Relaxed surfaces of PdCoO2 (R-3m)

Miller indices refer to the conventional cell with roughly a = 2.8 Å, c = 17.7 Å. A slab's termination, or an adsorbate's site, needn't be the most stable one. Unless it was free, the lattice is the bulk crystal's, which may come from another functional.

A (0001) slab (2 Co, 4 O and 2 Pd atoms), relaxed in r2SCAN with the first 4 atoms held:
8
Lattice="2.8255 0 0 -1.4127 2.4469 0 0 0 24.1136" pbc="T T F"
Pd 0 0 5.834
O 0 0 7.891
Co 1.413 0.816 8.848
O 0 1.631 9.807
Pd 0 1.631 11.813
O 0 1.631 13.797
Co 0 0 14.782
O 1.413 0.816 15.66

A (0001) slab with H2O added as an adsorbate (14 Co, 2 H, 29 O and 14 Pd atoms), relaxed in r2SCAN with the first 28 atoms held:
59
Lattice="-1.4127 7.3408 0 -7.0637 2.4469 0 0 0 24.1136" pbc="T T F"
O -1.413 0.816 5.959
O -5.651 3.263 5.959
O -2.825 3.263 5.959
O -7.064 5.71 5.959
O -4.238 5.71 5.959
O -1.413 5.71 5.959
O -5.651 8.156 5.959
Co 0 0 6.837
Co -4.238 2.447 6.837
Co -1.413 2.447 6.837
Co -5.651 4.894 6.837
Co -2.825 4.894 6.837
Co -7.064 7.341 6.837
Co -4.238 7.341 6.837
O -2.825 1.631 7.823
O -7.064 4.078 7.823
O -4.238 4.078 7.823
O -1.413 4.078 7.823
O -5.651 6.525 7.823
O -2.825 6.525 7.823
O -7.064 8.972 7.823
Pd -2.825 1.631 9.807
Pd -7.064 4.078 9.807
Pd -4.238 4.078 9.807
Pd -1.413 4.078 9.807
Pd -5.651 6.525 9.807
Pd -2.825 6.525 9.807
Pd -7.064 8.972 9.807
O -2.822 1.627 11.81
O -7.062 4.074 11.814
O -4.244 4.076 11.81
O -1.412 4.083 11.81
O -5.651 6.527 11.809
O -2.821 6.526 11.813
O -7.066 8.975 11.815
Co -1.413 0.817 12.778
Co -5.649 3.263 12.78
Co -2.824 3.263 12.77
Co -7.064 5.709 12.771
Co -4.238 5.711 12.77
Co -1.413 5.708 12.778
Co -5.65 8.155 12.772
O -4.232 2.448 13.729
O -1.415 2.45 13.722
O -5.649 4.897 13.727
O -2.826 4.89 13.723
O -7.064 7.336 13.728
O -4.241 7.342 13.723
O -7.063 2.447 13.763
Pd -4.251 2.447 15.786
Pd -1.445 2.471 15.809
Pd -5.668 4.91 15.79
Pd -2.861 4.885 15.806
Pd -7.083 7.334 15.789
Pd -4.274 7.345 15.799
Pd -1.441 7.347 15.755
O -1.541 7.372 17.882
H -0.61 0.87 17.996
H -2.209 6.676 18.014

A (0001) slab with NH3 added as an adsorbate (14 Co, 3 H, 1 N, 28 O and 14 Pd atoms), relaxed in r2SCAN with the first 28 atoms held:
60
Lattice="-1.4127 7.3408 0 -7.0637 2.4469 0 0 0 24.1136" pbc="T T F"
O -1.413 0.816 5.959
O -5.651 3.263 5.959
O -2.825 3.263 5.959
O -7.064 5.71 5.959
O -4.238 5.71 5.959
O -1.413 5.71 5.959
O -5.651 8.156 5.959
Co 0 0 6.837
Co -4.238 2.447 6.837
Co -1.413 2.447 6.837
Co -5.651 4.894 6.837
Co -2.825 4.894 6.837
Co -7.064 7.341 6.837
Co -4.238 7.341 6.837
O -2.825 1.631 7.823
O -7.064 4.078 7.823
O -4.238 4.078 7.823
O -1.413 4.078 7.823
O -5.651 6.525 7.823
O -2.825 6.525 7.823
O -7.064 8.972 7.823
Pd -2.825 1.631 9.807
Pd -7.064 4.078 9.807
Pd -4.238 4.078 9.807
Pd -1.413 4.078 9.807
Pd -5.651 6.525 9.807
Pd -2.825 6.525 9.807
Pd -7.064 8.972 9.807
O -2.826 1.627 11.813
O -7.069 4.076 11.809
O -4.238 4.084 11.809
O -1.413 4.079 11.807
O -5.646 6.528 11.813
O -2.829 6.529 11.813
O -7.059 8.969 11.809
Co -1.413 0.816 12.779
Co -5.651 3.263 12.768
Co -2.825 3.262 12.769
Co -7.064 5.711 12.769
Co -4.238 5.71 12.779
Co -1.414 5.709 12.769
Co -5.651 8.156 12.779
O -7.059 2.448 13.723
O -1.41 2.45 13.723
O -4.241 2.451 13.723
O -5.653 4.89 13.723
O -2.825 4.89 13.723
O -7.068 7.342 13.723
O -4.238 7.341 13.768
Pd -7.053 2.445 15.793
Pd -4.249 2.466 15.793
Pd -1.409 2.464 15.797
Pd -5.669 4.882 15.793
Pd -2.823 4.879 15.797
Pd -7.089 7.344 15.798
Pd -4.245 7.343 15.782
N -4.256 7.344 17.84
H -2.483 0.889 18.184
H -3.676 6.586 18.19
H -5.21 7.218 18.17
